Relaxed point defects in AgBeCdAlS4 (I-4)

Each is one defect in a periodic cell, named by the atoms that it adds and removes. Nearby atoms may have rearranged, and its site needn't be the most stable one. Unless it was free, the lattice is the bulk crystal's, which may come from another functional.

Pd in place of one Ag atom (Ag5Al6Be6Cd6PdS24, charge +3), relaxed in r2SCAN+rVV10:
48
Lattice="2.7915 -8.3746 -5.0896 2.7915 8.3746 -5.0896 8.3746 -2.7915 5.0896" pbc="T T T"
S 6.818 0.687 -8.291
Cd 5.454 -2.803 -7.854
Cd 5.522 2.827 -7.403
S 6.697 -0.751 -6.698
S 4.214 -4.38 -6.286
S 4.051 1.172 -6.224
Be 5.849 -5.192 -5.448
Be 5.426 0.135 -5.082
Be 11.197 0.026 -5.002
Be 5.617 5.557 -4.979
Ag 8.52 -3.089 -4.843
S 12.36 -4.059 -4.167
S 6.674 1.342 -3.95
S 4.493 -1.306 -3.892
S 9.985 -1.307 -3.948
S 6.607 -4.272 -3.82
S 4.489 4.233 -3.834
Cd 8.443 -5.557 -2.571
Al 11.158 -2.711 -2.639
Cd 8.323 0.009 -2.553
Al 5.587 2.739 -2.565
Al 11.183 2.713 -2.562
Al 5.577 -2.714 -2.52
Cd 2.798 -0.061 -2.472
Al 5.984 -8.503 -2.442
S 9.765 -3.858 -1.295
S 7.056 3.855 -1.285
S 9.691 -9.451 -1.156
S 4.123 -3.816 -1.192
S 7.063 -1.687 -1.19
S 4.131 1.682 -1.169
S 9.715 1.654 -1.239
S 7.153 -7.202 -1.132
S 1.416 -1.772 -1.099
Be 8.418 2.808 -0.113
Ag 5.548 -5.542 -0.01
Be 8.418 -2.81 -0.034
Ag 5.696 0.067 0.041
Ag 11.107 -5.483 0.061
Ag 11.026 0.05 0.176
S 7.356 -4.217 1.133
S 4.068 -1.514 1.209
S 7.376 1.524 1.225
S 9.575 -7.072 1.25
S 9.439 -1.527 1.336
Cd 5.73 -2.908 2.519
Al 8.394 0.027 2.564
Pd 8.218 -2.921 4.427

Pd in place of one Ag atom (Ag5Al6Be6Cd6PdS24, charge +2, atomic moments summing to 0.8 μB), relaxed in r2SCAN+rVV10:
48
Lattice="2.7915 -8.3746 -5.0896 2.7915 8.3746 -5.0896 8.3746 -2.7915 5.0896" pbc="T T T"
S 6.781 0.609 -8.307
Cd 5.464 -2.813 -7.823
Cd 5.51 2.803 -7.466
S 6.722 -0.777 -6.644
S 4.205 -4.412 -6.291
S 4.061 1.165 -6.222
Be 5.846 -5.213 -5.468
Be 5.438 0.134 -5.075
Ag 8.351 2.822 -5.079
Be 5.641 5.553 -5.054
Ag 8.522 -3.029 -4.848
S 12.269 -4.129 -4.031
S 6.625 -4.271 -3.86
S 4.492 -1.313 -3.912
S 10.008 -1.286 -3.934
S 6.671 1.345 -3.927
S 4.511 4.26 -3.849
Cd 8.445 -5.57 -2.584
Al 5.572 -2.732 -2.552
Al 11.133 -2.733 -2.605
Al 5.595 2.764 -2.568
Al 5.982 -8.524 -2.49
Cd 2.757 -0.036 -2.542
Cd 8.349 0.036 -2.537
S 9.728 -3.866 -1.274
S 7.05 3.867 -1.262
S 7.119 -7.203 -1.171
S 4.147 -3.873 -1.241
S 7.048 -1.685 -1.231
S 4.128 1.677 -1.206
S 9.709 1.716 -1.243
S 9.753 -9.416 -1.124
S 1.469 -1.72 -1.126
Be 8.385 2.8 -0.057
Be 8.411 -8.326 0.049
Be 8.389 -2.792 -0.041
Ag 5.643 0.02 0.041
Ag 11.106 -5.503 0.052
Ag 11.067 0.119 0.121
S 7.352 -4.191 1.137
S 4.097 -1.584 1.23
S 9.459 -1.475 1.238
S 7.333 1.472 1.206
S 9.535 -7.041 1.255
Al 8.388 -0.005 2.539
Al 8.412 -5.583 2.554
Cd 5.819 -2.896 2.635
Pd 8.219 -2.92 4.659

Pd in place of one Ag atom (Ag11Al12Be12Cd12PdS48, charge +1), relaxed in r2SCAN+rVV10:
96
Lattice="-5.5831 5.5831 -10.1793 -8.3746 -8.3746 -5.0896 -8.3746 8.3746 5.0896" pbc="T T T"
Pd -13.954 -2.788 -15.254
Cd -13.923 -0.01 -12.783
S -12.635 -3.885 -11.444
S -18.224 1.721 -11.384
S -12.617 1.679 -11.418
Be -8.406 2.76 -10.251
Be -13.95 -2.79 -10.199
Ag -16.733 -0.009 -10.218
Ag -11.153 0.019 -10.17
Be -13.952 2.778 -10.186
Be -19.504 2.764 -10.091
S -7.252 4.177 -9.168
S -20.647 6.987 -9.166
S -12.86 -1.448 -8.98
S -15.049 1.432 -8.984
S -9.453 1.487 -8.952
S -12.861 4.118 -8.97
S -15.023 7.041 -8.961
S -9.504 7.056 -8.963
S -9.485 -4.178 -8.928
S -18.39 4.117 -8.95
Cd -5.605 2.804 -7.696
Al -19.546 5.558 -7.689
Al -8.356 5.607 -7.7
Cd -11.157 -2.757 -7.635
Al -13.959 -0.008 -7.631
Al -8.369 0.007 -7.629
Cd -16.703 2.759 -7.602
Cd -11.187 2.785 -7.622
Al -13.952 5.569 -7.628
Cd -16.747 8.336 -7.649
Cd -11.187 8.377 -7.594
S -9.771 4.485 -6.355
S -6.895 6.673 -6.36
S -15.403 -1.096 -6.278
S -9.827 -1.074 -6.288
S -12.518 1.094 -6.29
S -6.889 1.107 -6.327
S -15.407 4.484 -6.28
S -18.132 6.664 -6.318
S -12.494 6.655 -6.292
S -15.416 10.027 -6.294
S -9.77 -6.69 -6.098
S -12.543 12.293 -6.088
Ag -13.935 -2.794 -5.081
Ag -8.378 -2.775 -5.075
Be -16.741 -0.002 -5.057
Be -11.17 0.018 -5.075
Be -5.552 0.012 -5.089
Ag -13.967 2.777 -5.056
Ag -8.351 2.793 -5.112
Ag -2.813 2.804 -5.111
Be -16.78 5.553 -5.083
Be -11.117 5.576 -5.113
Ag -13.942 8.344 -5.062
Be -11.19 -5.538 -5.012
S -6.679 -1.312 -3.885
S -4.46 1.347 -3.852
S -10.044 1.353 -3.886
S -12.221 4.24 -3.904
S -6.663 4.249 -3.888
S -15.687 6.914 -3.885
S -10.038 6.924 -3.891
S -10.072 -4.21 -3.844
S -12.275 -1.318 -3.847
S -15.655 1.324 -3.816
S -12.245 9.796 -3.846
Al -5.599 -2.79 -2.577
Al -11.123 2.811 -2.555
Cd -13.913 5.616 -2.608
Al -11.167 -2.759 -2.513
Cd -13.964 -0.019 -2.478
Cd -8.357 0.031 -2.521
Cd -2.78 0.046 -2.474
Al -16.721 2.791 -2.482
Al -5.568 2.809 -2.538
Cd -8.35 5.587 -2.542
Al -11.131 8.35 -2.52
S -9.697 -1.683 -1.201
S -4.154 -1.7 -1.239
S -12.58 1.707 -1.235
S -7.02 1.741 -1.187
S -15.268 3.946 -1.227
S -9.699 3.912 -1.189
S -4.09 3.889 -1.213
S -12.592 7.26 -1.192
S -9.701 9.466 -1.185
Be -13.922 2.825 -0.084
Ag -11.149 0.018 -0.003
Ag -5.595 -0.004 -0.014
Be -8.359 2.832 0.032
Ag -11.142 5.585 0.047
S -12.873 4.098 1.216
S -7.268 4.193 1.27
S -9.465 7.061 1.285
Al -8.392 5.606 2.623

Pd in place of one Ag atom (Ag11Al12Be12Cd12PdS48, charge -1), relaxed in r2SCAN+rVV10:
96
Lattice="-5.5831 5.5831 -10.1793 -8.3746 -8.3746 -5.0896 -8.3746 8.3746 5.0896" pbc="T T T"
Pd -14.061 -2.502 -14.843
Cd -14.074 -0.265 -12.964
S -12.713 1.607 -11.531
S -12.607 -3.883 -11.368
S -18.235 1.715 -11.413
Ag -11.2 0.041 -10.264
Be -13.959 -2.786 -10.17
Be -13.949 2.744 -10.248
Be -8.373 2.803 -10.19
Ag -11.148 5.574 -10.182
S -9.45 -4.14 -8.958
S -12.847 -1.447 -8.968
S -15.038 1.446 -8.978
S -9.472 1.443 -8.991
S -18.433 4.096 -8.963
S -12.87 4.103 -9.012
S -7.268 4.171 -9.03
S -20.503 7 -9.032
S -15.056 7.029 -8.973
S -9.47 7.045 -8.969
Cd -11.155 2.797 -7.661
Cd -5.574 2.873 -7.707
Al -13.955 5.56 -7.665
Al -8.326 5.591 -7.665
Cd -11.171 8.369 -7.656
Cd -11.156 -2.802 -7.642
Al -13.947 -0.001 -7.642
Al -8.371 0.012 -7.639
Cd -16.742 2.771 -7.638
Al -19.537 5.562 -7.648
Cd -16.77 8.359 -7.623
S -9.817 -6.706 -6.259
S -15.409 -1.085 -6.306
S -9.828 -1.087 -6.308
S -12.501 1.107 -6.313
S -6.895 1.112 -6.343
S -15.403 4.483 -6.311
S -9.823 4.495 -6.337
S -18.087 6.659 -6.288
S -12.511 6.663 -6.327
S -15.419 10.066 -6.315
S -6.982 6.679 -6.214
Ag -13.961 -2.785 -5.081
Ag -8.373 -2.798 -5.097
Be -11.172 0.006 -5.094
Be -5.588 0.006 -5.1
Ag -13.967 2.785 -5.085
Ag -8.357 2.802 -5.136
Ag -2.792 2.788 -5.067
Be -16.743 5.577 -5.088
Be -11.163 5.575 -5.116
Ag -13.956 8.371 -5.111
Ag -8.425 8.423 -5.062
Be -11.204 11.184 -5.116
S -10.106 -4.22 -3.907
S -12.286 -1.304 -3.862
S -6.679 -1.339 -3.889
S -15.651 1.339 -3.872
S -10.049 1.346 -3.905
S -4.489 1.322 -3.867
S -12.255 4.245 -3.894
S -6.675 4.235 -3.877
S -15.652 6.925 -3.881
S -10.091 6.915 -3.877
S -12.265 9.82 -3.886
Al -11.186 -2.784 -2.563
Al -5.617 -2.834 -2.556
Al -11.147 2.793 -2.573
Cd -8.364 5.591 -2.557
Cd -14.027 -0.031 -2.464
Cd -8.376 -0.012 -2.549
Cd -2.769 0 -2.5
Al -16.769 2.757 -2.514
Al -5.584 2.781 -2.55
Cd -13.963 5.575 -2.55
Al -11.176 8.378 -2.547
S -12.594 1.701 -1.255
S -9.729 -1.703 -1.222
S -4.158 -1.724 -1.232
S -7.037 1.691 -1.208
S -15.292 3.873 -1.215
S -9.703 3.888 -1.229
S -4.149 3.891 -1.221
S -12.623 7.278 -1.215
S -9.72 9.46 -1.205
Ag -11.186 -0.004 -0.004
Be -13.912 2.799 -0.027
Be -8.377 2.794 0
Be -2.797 2.792 -0.03
Ag -11.146 5.598 -0.009
Be -8.374 8.375 0.011
S -12.834 4.145 1.188
S -7.289 4.14 1.216
S -9.462 7.031 1.219
Al -8.353 5.607 2.581
S -7.019 6.733 3.98

Pd in place of one Ag atom (Ag11Al12Be12Cd12PdS48, atomic moments summing to 0.8 μB), relaxed in r2SCAN+rVV10:
96
Lattice="-5.5831 5.5831 -10.1793 -8.3746 -8.3746 -5.0896 -8.3746 8.3746 5.0896" pbc="T T T"
Cd -13.931 -0.034 -12.788
S -12.619 -3.891 -11.415
S -18.204 1.703 -11.388
S -12.626 1.681 -11.421
Be -13.951 -2.793 -10.198
Ag -16.736 -0.011 -10.204
Ag -11.163 0.008 -10.191
Be -13.953 2.778 -10.19
Be -8.393 2.777 -10.201
Pd -5.583 5.582 -10.16
S -7.272 4.161 -9.077
S -20.636 6.996 -9.077
S -12.861 -1.452 -8.976
S -15.048 1.44 -8.975
S -9.468 1.457 -8.96
S -18.419 4.117 -8.961
S -12.862 4.12 -8.972
S -15.039 7.035 -8.965
S -9.484 7.048 -8.97
S -9.473 -4.157 -8.947
Cd -5.601 2.824 -7.695
Al -19.55 5.575 -7.673
Al -8.357 5.587 -7.681
Cd -11.158 -2.778 -7.637
Al -13.956 -0.007 -7.633
Al -8.37 0.005 -7.627
Cd -16.73 2.773 -7.619
Cd -11.17 2.789 -7.629
Al -13.953 5.574 -7.634
Cd -16.752 8.355 -7.636
Cd -11.172 8.377 -7.621
S -15.405 -1.095 -6.288
S -9.827 -1.085 -6.291
S -12.51 1.093 -6.297
S -6.894 1.104 -6.325
S -15.406 4.485 -6.291
S -9.797 4.489 -6.33
S -18.111 6.662 -6.312
S -12.499 6.666 -6.3
S -6.909 6.672 -6.335
S -15.418 10.05 -6.294
S -9.785 -6.683 -6.186
Be -11.173 -5.561 -5.066
Ag -13.947 -2.791 -5.07
Ag -8.374 -2.787 -5.079
Be -16.744 -0.003 -5.066
Be -11.171 0.007 -5.078
Be -5.563 0.01 -5.09
Ag -13.963 2.78 -5.067
Ag -8.357 2.788 -5.114
Ag -2.805 2.793 -5.091
Be -16.765 5.566 -5.086
Be -11.14 5.579 -5.104
Ag -13.952 8.361 -5.073
Be -11.152 11.149 -5.059
S -10.073 -4.228 -3.863
S -6.675 -1.324 -3.882
S -10.054 1.347 -3.885
S -4.469 1.334 -3.852
S -12.239 4.242 -3.891
S -6.667 4.242 -3.888
S -15.672 6.917 -3.878
S -10.053 6.921 -3.883
S -12.25 9.81 -3.861
S -12.272 -1.319 -3.848
S -15.653 1.333 -3.843
Al -5.589 -2.791 -2.56
Al -11.146 2.798 -2.55
Cd -13.937 5.596 -2.572
Al -11.167 -2.778 -2.533
Cd -13.988 -0.022 -2.476
Cd -8.363 0.014 -2.533
Cd -2.762 0.03 -2.477
Al -16.743 2.782 -2.501
Al -5.571 2.8 -2.544
Cd -8.356 5.582 -2.546
Al -11.148 8.363 -2.533
S -9.704 -1.692 -1.21
S -4.144 -1.702 -1.223
S -12.598 1.703 -1.224
S -7.026 1.72 -1.202
S -15.279 3.911 -1.216
S -9.705 3.897 -1.205
S -4.118 3.896 -1.211
S -12.602 7.27 -1.201
S -9.707 9.464 -1.194
Ag -11.161 0.005 -0.004
Ag -5.587 -0.003 -0.008
Be -13.938 2.803 -0.028
Be -8.366 2.811 0.016
Ag -11.148 5.585 0.03
S -12.863 4.121 1.215
S -7.28 4.159 1.243
S -9.468 7.046 1.252
Al -8.377 5.6 2.597
S -6.957 6.688 3.999
